Relaxed structures: NaCu2VS4

A uniaxial stress strained NaCu2VS4 along [110]. Positive strain is tensile. Indices refer to the conventional cell of the ordered crystal (P-42m). The atoms and the rest of the lattice relaxed, so that the only stress is the imposed one.

NaCu2VS4 (P-42m), -1.2% uniaxial strain along [110], relaxed in HSE06 (VASP):
{"group": "Cmm2", "cell": {"a": 7.603, "b": 7.738, "c": 6.873}, "sites": [["Cu", "4c", 0.25, 0.25, 0.5017], ["Na", "2a", 0, 0, 0.9992], ["S", "4d", 0.2319, 0, 0.6832], ["S", "4e", 0, 0.2276, 0.3158], ["V", "2a", 0, 0, 0.4995]]}

NaCu2VS4 (P-42m), -1.2% uniaxial strain along [110], relaxed in PBEsol (VASP):
{"group": "Cmm2", "cell": {"a": 7.441, "b": 7.573, "c": 6.811}, "sites": [["Cu", "4c", 0.25, 0.25, 0.5017], ["Na", "2a", 0, 0, 0.9992], ["S", "4d", 0.2402, 0, 0.6847], ["S", "4e", 0, 0.2358, 0.3142], ["V", "2a", 0, 0, 0.4994]]}

NaCu2VS4 (P-42m), -1.2% uniaxial strain along [110], relaxed in r2SCAN (VASP):
{"group": "Cmm2", "cell": {"a": 7.514, "b": 7.644, "c": 6.813}, "sites": [["Cu", "4c", 0.25, 0.25, 0.5017], ["Na", "2a", 0, 0, 0.9986], ["S", "4d", 0.238, 0, 0.6853], ["S", "4e", 0, 0.2337, 0.3139], ["V", "2a", 0, 0, 0.4996]]}

NaCu2VS4 (P-42m), +1.2% uniaxial strain along [110], relaxed in HSE06 (VASP):
{"group": "Cmm2", "cell": {"a": 7.652, "b": 7.787, "c": 6.858}, "sites": [["Cu", "4c", 0.25, 0.25, 0.5017], ["Na", "2a", 0, 0, 0.9992], ["S", "4d", 0.231, 0, 0.6826], ["S", "4e", 0, 0.2268, 0.3163], ["V", "2a", 0, 0, 0.4995]]}

NaCu2VS4 (P-42m), +1.2% uniaxial strain along [110], relaxed in PBEsol (VASP):
{"group": "Cmm2", "cell": {"a": 7.489, "b": 7.621, "c": 6.795}, "sites": [["Cu", "4c", 0.25, 0.25, 0.5017], ["Na", "2a", 0, 0, 0.9993], ["S", "4d", 0.2393, 0, 0.684], ["S", "4e", 0, 0.2351, 0.3149], ["V", "2a", 0, 0, 0.4995]]}

NaCu2VS4 (P-42m), +1.2% uniaxial strain along [110], relaxed in r2SCAN (VASP):
{"group": "Cmm2", "cell": {"a": 7.567, "b": 7.697, "c": 6.798}, "sites": [["Cu", "4c", 0.25, 0.25, 0.5015], ["Na", "2a", 0, 0, 0.9987], ["S", "4d", 0.2371, 0, 0.6847], ["S", "4e", 0, 0.2329, 0.3146], ["V", "2a", 0, 0, 0.4997]]}

NaCu2VS4 (P-42m), +2.4% uniaxial strain along [110], relaxed in HSE06 (VASP):
{"group": "Cmm2", "cell": {"a": 7.611, "b": 7.88, "c": 6.851}, "sites": [["Cu", "4c", 0.25, 0.25, 0.5032], ["Na", "2a", 0, 0, 0.9986], ["S", "4d", 0.2327, 0, 0.6818], ["S", "4e", 0, 0.2244, 0.3161], ["V", "2a", 0, 0, 0.4991]]}

NaCu2VS4 (P-42m), +2.4% uniaxial strain along [110], relaxed in PBEsol (VASP):
{"group": "Cmm2", "cell": {"a": 7.449, "b": 7.712, "c": 6.787}, "sites": [["Cu", "4c", 0.25, 0.25, 0.5033], ["Na", "2a", 0, 0, 0.9985], ["S", "4d", 0.2411, 0, 0.6832], ["S", "4e", 0, 0.2326, 0.3147], ["V", "2a", 0, 0, 0.499]]}

NaCu2VS4 (P-42m), +2.4% uniaxial strain along [110], relaxed in r2SCAN (VASP):
{"group": "Cmm2", "cell": {"a": 7.529, "b": 7.788, "c": 6.791}, "sites": [["Cu", "4c", 0.25, 0.25, 0.503], ["Na", "2a", 0, 0, 0.9982], ["S", "4d", 0.2386, 0, 0.6838], ["S", "4e", 0, 0.2305, 0.3145], ["V", "2a", 0, 0, 0.4992]]}

NaCu2VS4 (P-42m), +2.4% uniaxial strain along [110], other dimensions held, relaxed in HSE06 (VASP):
{"group": "Cmm2", "cell": {"a": 7.695, "b": 7.88, "c": 6.864}, "sites": [["Cu", "4c", 0.25, 0.25, 0.5021], ["Na", "2a", 0, 0, 0.999], ["S", "4d", 0.2304, 0, 0.6812], ["S", "4e", 0, 0.2248, 0.3174], ["V", "2a", 0, 0, 0.4994]]}

NaCu2VS4 (P-42m), +2.4% uniaxial strain along [110], other dimensions held, relaxed in PBEsol (VASP):
{"group": "Cmm2", "cell": {"a": 7.531, "b": 7.712, "c": 6.803}, "sites": [["Cu", "4c", 0.25, 0.25, 0.5022], ["Na", "2a", 0, 0, 0.999], ["S", "4d", 0.2389, 0, 0.6824], ["S", "4e", 0, 0.2331, 0.3162], ["V", "2a", 0, 0, 0.4994]]}

NaCu2VS4 (P-42m), +2.4% uniaxial strain along [110], other dimensions held, relaxed in r2SCAN (VASP):
{"group": "Cmm2", "cell": {"a": 7.606, "b": 7.788, "c": 6.807}, "sites": [["Cu", "4c", 0.25, 0.25, 0.5019], ["Na", "2a", 0, 0, 0.9988], ["S", "4d", 0.2366, 0, 0.6831], ["S", "4e", 0, 0.2309, 0.3158], ["V", "2a", 0, 0, 0.4996]]}
